Relaxed surfaces of Ti4In2CN (P-3m1)

Miller indices refer to the conventional cell with roughly a = 3.1 Å, c = 14.1 Å. A slab's termination, or an adsorbate's site, needn't be the most stable one. Unless it was free, the lattice is the bulk crystal's, which may come from another functional.

A (10-10) slab (4 C, 8 In, 4 N and 16 Ti atoms), relaxed in RPBE:
32
Lattice="3.1532 0 0 0 14.1789 0 0 0 26.5334" pbc="T T F"
In 1.577 10.555 7.295
Ti 0 12.974 8.423
Ti 0 8.231 8.512
C 1.577 14.142 9.118
N 1.577 7.092 9.181
Ti 0 1.04 10.097
Ti 0 6.079 10.133
In 0 10.616 10.145
In 1.577 3.577 10.695
Ti 1.577 13.019 11.025
Ti 1.577 8.217 11.058
N 0 7.11 11.938
C 0 14.149 11.918
Ti 1.577 1.104 12.776
Ti 1.577 6.009 12.805
In 1.577 10.619 12.976
In 0 3.56 13.557
Ti 0 8.17 13.729
Ti 0 13.075 13.757
C 1.577 0.03 14.615
N 1.577 7.069 14.596
Ti 0 1.16 15.508
Ti 0 5.962 15.475
In 0 10.602 15.839
In 1.577 3.563 16.388
Ti 1.577 8.099 16.401
Ti 1.577 13.139 16.436
C 0 0.036 17.415
N 0 7.087 17.353
Ti 1.577 5.948 18.021
Ti 1.577 1.204 18.11
In 0 3.624 19.238

A (10-10) slab with H added as an adsorbate (8 C, 1 H, 16 In, 8 N and 32 Ti atoms), relaxed in RPBE with the first 32 atoms held:
65
Lattice="6.3065 0 0 0 14.1789 0 0 0 26.5334" pbc="T T F"
In 1.577 10.555 6.045
In 4.73 10.555 6.045
Ti 0 12.974 7.173
Ti 3.153 12.974 7.173
Ti 0 8.231 7.262
Ti 3.153 8.231 7.262
N 1.577 7.092 7.931
N 4.73 7.092 7.931
C 1.577 14.142 7.868
C 4.73 14.142 7.868
Ti 0 1.04 8.847
Ti 3.153 1.04 8.847
Ti 0 6.079 8.883
Ti 3.153 6.079 8.883
In 0 10.616 8.895
In 3.153 10.616 8.895
In 1.577 3.577 9.445
In 4.73 3.577 9.445
Ti 1.577 8.217 9.808
Ti 4.73 8.217 9.808
Ti 1.577 13.019 9.775
Ti 4.73 13.019 9.775
N 0 7.11 10.688
N 3.153 7.11 10.688
C 0 14.149 10.668
C 3.153 14.149 10.668
Ti 1.577 1.104 11.526
Ti 4.73 1.104 11.526
Ti 1.577 6.009 11.555
Ti 4.73 6.009 11.555
In 1.577 10.619 11.726
In 4.73 10.619 11.726
In 0 3.559 12.305
In 3.153 3.559 12.309
Ti 0 8.172 12.477
Ti 3.153 8.171 12.477
Ti 0 13.075 12.502
Ti 3.153 13.076 12.504
N 1.577 7.072 13.345
N 4.73 7.072 13.345
C 1.579 0.029 13.367
C 4.728 0.029 13.367
Ti 0 1.159 14.249
Ti 0 5.959 14.223
Ti 3.153 5.959 14.228
Ti 3.153 1.162 14.272
In 0 10.608 14.586
In 3.153 10.606 14.582
In 1.57 3.557 15.136
In 4.736 3.557 15.136
Ti 1.574 8.108 15.147
Ti 4.733 8.108 15.147
Ti 1.589 13.141 15.195
Ti 4.718 13.141 15.195
C 0 0.012 16.125
N 0 7.098 16.1
N 3.153 7.111 16.101
C 3.153 0.033 16.176
Ti 1.602 5.963 16.759
Ti 4.704 5.963 16.759
Ti 1.54 1.2 16.877
Ti 4.767 1.2 16.877
In 3.153 3.627 17.994
In 0 3.831 18.03
H 0 1.695 18.064

A (10-10) slab with H added as an adsorbate (8 C, 1 H, 16 In, 8 N and 32 Ti atoms), relaxed in RPBE with the first 32 atoms held:
65
Lattice="6.3065 0 0 0 14.1789 0 0 0 26.5334" pbc="T T F"
In 1.577 10.555 6.045
In 4.73 10.555 6.045
Ti 0 12.974 7.173
Ti 3.153 12.974 7.173
Ti 0 8.231 7.262
Ti 3.153 8.231 7.262
N 1.577 7.092 7.931
N 4.73 7.092 7.931
C 1.577 14.142 7.868
C 4.73 14.142 7.868
Ti 0 1.04 8.847
Ti 3.153 1.04 8.847
Ti 0 6.079 8.883
Ti 3.153 6.079 8.883
In 0 10.616 8.895
In 3.153 10.616 8.895
In 1.577 3.577 9.445
In 4.73 3.577 9.445
Ti 1.577 8.217 9.808
Ti 4.73 8.217 9.808
Ti 1.577 13.019 9.775
Ti 4.73 13.019 9.775
N 0 7.11 10.688
N 3.153 7.11 10.688
C 0 14.149 10.668
C 3.153 14.149 10.668
Ti 1.577 1.104 11.526
Ti 4.73 1.104 11.526
Ti 1.577 6.009 11.555
Ti 4.73 6.009 11.555
In 1.577 10.619 11.726
In 4.73 10.619 11.726
In 0 3.558 12.307
In 3.153 3.56 12.313
Ti 0 8.174 12.477
Ti 3.153 8.17 12.478
Ti 0 13.076 12.505
Ti 3.153 13.078 12.506
N 1.579 7.071 13.347
N 4.727 7.071 13.347
C 1.576 0.033 13.366
C 4.73 0.033 13.366
Ti 0 5.963 14.21
Ti 3.153 5.962 14.241
Ti 0 1.164 14.264
Ti 3.153 1.164 14.265
In 0 10.604 14.585
In 3.153 10.613 14.579
In 1.567 3.574 15.148
In 4.739 3.574 15.148
Ti 1.588 8.112 15.144
Ti 4.718 8.112 15.144
Ti 1.572 13.136 15.186
Ti 4.734 13.136 15.186
N 0 7.14 16.05
N 3.153 7.091 16.105
C 0 0.03 16.172
C 3.153 0.012 16.165
Ti 1.601 1.193 16.848
Ti 4.705 1.193 16.848
Ti 1.534 5.973 16.787
Ti 4.773 5.973 16.787
In 3.153 3.645 17.998
H 0 5.495 17.974
In 0 3.381 18.064

A (10-10) slab with H added as an adsorbate (8 C, 1 H, 16 In, 8 N and 32 Ti atoms), relaxed in RPBE with the first 32 atoms held:
65
Lattice="6.3065 0 0 0 14.1789 0 0 0 26.5334" pbc="T T F"
In 1.577 10.555 6.045
In 4.73 10.555 6.045
Ti 0 12.974 7.173
Ti 3.153 12.974 7.173
Ti 0 8.231 7.262
Ti 3.153 8.231 7.262
N 1.577 7.092 7.931
N 4.73 7.092 7.931
C 1.577 14.142 7.868
C 4.73 14.142 7.868
Ti 0 1.04 8.847
Ti 3.153 1.04 8.847
Ti 0 6.079 8.883
Ti 3.153 6.079 8.883
In 0 10.616 8.895
In 3.153 10.616 8.895
In 1.577 3.577 9.445
In 4.73 3.577 9.445
Ti 1.577 8.217 9.808
Ti 4.73 8.217 9.808
Ti 1.577 13.019 9.775
Ti 4.73 13.019 9.775
N 0 7.11 10.688
N 3.153 7.11 10.688
C 0 14.149 10.668
C 3.153 14.149 10.668
Ti 1.577 1.104 11.526
Ti 4.73 1.104 11.526
Ti 1.577 6.009 11.555
Ti 4.73 6.009 11.555
In 1.577 10.619 11.726
In 4.73 10.619 11.726
In 0.003 3.557 12.309
In 3.15 3.557 12.309
Ti 0.002 8.169 12.477
Ti 3.152 8.169 12.477
Ti 0 13.077 12.506
Ti 3.154 13.077 12.506
N 1.577 7.053 13.349
N 4.73 7.062 13.345
C 1.577 0.033 13.365
C 4.73 0.037 13.366
Ti 3.154 5.958 14.227
Ti 6.306 5.958 14.227
Ti 0.004 1.163 14.268
Ti 3.149 1.163 14.268
In 0 10.598 14.588
In 3.153 10.598 14.588
In 4.73 3.564 15.147
Ti 1.577 8.099 15.135
Ti 4.73 8.103 15.142
In 1.577 3.597 15.169
Ti 1.577 13.132 15.181
Ti 4.73 13.131 15.176
N 0.004 7.076 16.086
N 3.149 7.076 16.086
C 0 0.022 16.164
C 3.153 0.022 16.164
Ti 4.73 5.964 16.785
Ti 1.577 1.179 16.869
Ti 4.73 1.175 16.864
Ti 1.577 6.06 16.967
In 3.168 3.607 17.97
In 6.292 3.607 17.97
H 1.577 6.62 18.64

A (10-10) slab with OH added as an adsorbate (8 C, 1 H, 16 In, 8 N, 1 O and 32 Ti atoms), relaxed in RPBE with the first 32 atoms held:
66
Lattice="6.3065 0 0 0 14.1789 0 0 0 26.5334" pbc="T T F"
In 1.577 10.555 6.045
In 4.73 10.555 6.045
Ti 0 12.974 7.173
Ti 3.153 12.974 7.173
Ti 0 8.231 7.262
Ti 3.153 8.231 7.262
N 1.577 7.092 7.931
N 4.73 7.092 7.931
C 1.577 14.142 7.868
C 4.73 14.142 7.868
Ti 0 1.04 8.847
Ti 3.153 1.04 8.847
Ti 0 6.079 8.883
Ti 3.153 6.079 8.883
In 0 10.616 8.895
In 3.153 10.616 8.895
In 1.577 3.577 9.445
In 4.73 3.577 9.445
Ti 1.577 8.217 9.808
Ti 4.73 8.217 9.808
Ti 1.577 13.019 9.775
Ti 4.73 13.019 9.775
N 0 7.11 10.688
N 3.153 7.11 10.688
C 0 14.149 10.668
C 3.153 14.149 10.668
Ti 1.577 1.104 11.526
Ti 4.73 1.104 11.526
Ti 1.577 6.009 11.555
Ti 4.73 6.009 11.555
In 1.577 10.619 11.726
In 4.73 10.619 11.726
In 0.006 3.559 12.302
In 3.147 3.559 12.302
Ti 0.002 8.167 12.48
Ti 3.151 8.167 12.48
Ti 0 13.077 12.506
Ti 3.153 13.078 12.506
N 1.577 7.052 13.349
N 4.73 7.062 13.346
C 1.577 0.035 13.364
C 4.73 0.038 13.366
Ti 0.002 5.961 14.227
Ti 3.152 5.96 14.226
Ti 0.004 1.168 14.267
Ti 3.149 1.168 14.268
In 0.001 10.597 14.595
In 3.151 10.597 14.595
In 4.73 3.562 15.129
Ti 1.576 8.079 15.144
Ti 4.729 8.108 15.139
In 1.576 3.626 15.193
Ti 1.577 13.135 15.18
Ti 4.73 13.134 15.179
N 3.152 7.068 16.069
N 6.304 7.069 16.068
C 3.154 0.026 16.163
C 6.306 0.026 16.163
Ti 4.73 5.939 16.748
Ti 1.576 1.179 16.866
Ti 4.73 1.191 16.851
Ti 1.576 6.164 17.149
In 3.169 3.594 17.965
In 6.29 3.595 17.968
O 1.582 6.983 18.793
H 1.464 6.737 19.72

A (10-10) slab with OH added as an adsorbate (8 C, 1 H, 16 In, 8 N, 1 O and 32 Ti atoms), relaxed in RPBE with the first 32 atoms held:
66
Lattice="6.3065 0 0 0 14.1789 0 0 0 26.5334" pbc="T T F"
In 1.577 10.555 6.045
In 4.73 10.555 6.045
Ti 0 12.974 7.173
Ti 3.153 12.974 7.173
Ti 0 8.231 7.262
Ti 3.153 8.231 7.262
N 1.577 7.092 7.931
N 4.73 7.092 7.931
C 1.577 14.142 7.868
C 4.73 14.142 7.868
Ti 0 1.04 8.847
Ti 3.153 1.04 8.847
Ti 0 6.079 8.883
Ti 3.153 6.079 8.883
In 0 10.616 8.895
In 3.153 10.616 8.895
In 1.577 3.577 9.445
In 4.73 3.577 9.445
Ti 1.577 8.217 9.808
Ti 4.73 8.217 9.808
Ti 1.577 13.019 9.775
Ti 4.73 13.019 9.775
N 0 7.11 10.688
N 3.153 7.11 10.688
C 0 14.149 10.668
C 3.153 14.149 10.668
Ti 1.577 1.104 11.526
Ti 4.73 1.104 11.526
Ti 1.577 6.009 11.555
Ti 4.73 6.009 11.555
In 1.577 10.619 11.726
In 4.73 10.619 11.726
In 0 3.559 12.314
In 3.153 3.557 12.33
Ti 0 8.173 12.474
Ti 3.153 8.17 12.475
Ti 0 13.076 12.502
Ti 3.153 13.077 12.501
N 1.578 7.069 13.344
N 4.729 7.069 13.344
C 1.58 0.034 13.366
C 4.727 0.034 13.366
Ti 3.153 5.946 14.234
Ti 0 5.952 14.222
Ti 0 1.162 14.251
Ti 3.153 1.16 14.269
In 0 10.618 14.581
In 3.153 10.609 14.57
Ti 1.572 8.125 15.131
Ti 4.734 8.125 15.131
In 1.558 3.545 15.195
In 4.749 3.545 15.195
Ti 1.592 13.135 15.178
Ti 4.714 13.135 15.178
N 0 7.118 16.086
N 3.153 7.141 16.092
C 0 14.171 16.093
C 3.153 0.04 16.193
Ti 1.612 5.997 16.749
Ti 4.694 5.997 16.749
Ti 1.521 1.154 16.922
Ti 4.786 1.153 16.922
In 3.153 3.636 18.017
In 0 4.056 18.187
O 0 1.623 18.413
H 0.003 1.411 19.358

A (10-10) slab (8 C, 16 In, 8 N and 32 Ti atoms), relaxed in RPBE with the first 32 atoms held:
64
Lattice="6.3065 0 0 0 14.1789 0 0 0 26.5334" pbc="T T F"
In 1.577 10.555 6.045
In 4.73 10.555 6.045
Ti 0 12.974 7.173
Ti 3.153 12.974 7.173
Ti 0 8.231 7.262
Ti 3.153 8.231 7.262
N 1.577 7.092 7.931
N 4.73 7.092 7.931
C 1.577 14.142 7.868
C 4.73 14.142 7.868
Ti 0 1.04 8.847
Ti 3.153 1.04 8.847
Ti 0 6.079 8.883
Ti 3.153 6.079 8.883
In 0 10.616 8.895
In 3.153 10.616 8.895
In 1.577 3.577 9.445
In 4.73 3.577 9.445
Ti 1.577 8.217 9.808
Ti 4.73 8.217 9.808
Ti 1.577 13.019 9.775
Ti 4.73 13.019 9.775
N 0 7.11 10.688
N 3.153 7.11 10.688
C 0 14.149 10.668
C 3.153 14.149 10.668
Ti 1.577 1.104 11.526
Ti 4.73 1.104 11.526
Ti 1.577 6.009 11.555
Ti 4.73 6.009 11.555
In 1.577 10.619 11.726
In 4.73 10.619 11.726
In 0.001 3.56 12.306
In 3.152 3.56 12.306
Ti 0 8.172 12.477
Ti 3.154 8.172 12.477
Ti 0 13.075 12.505
Ti 3.153 13.075 12.505
N 1.577 7.072 13.344
N 4.73 7.071 13.343
C 1.577 0.03 13.365
C 4.73 0.03 13.365
Ti 0 5.966 14.226
Ti 3.153 5.966 14.226
Ti 0 1.161 14.26
Ti 3.153 1.161 14.26
In 0 10.603 14.591
In 3.153 10.603 14.591
In 1.577 3.566 15.142
In 4.73 3.564 15.136
Ti 1.577 8.102 15.15
Ti 4.73 8.101 15.15
Ti 1.577 13.14 15.188
Ti 4.73 13.139 15.187
N 0.001 7.09 16.103
N 3.152 7.09 16.103
C 0 0.036 16.167
C 3.153 0.036 16.167
Ti 1.577 5.953 16.772
Ti 4.73 5.951 16.769
Ti 1.577 1.204 16.861
Ti 4.73 1.205 16.86
In 0.001 3.627 17.995
In 3.153 3.627 17.995
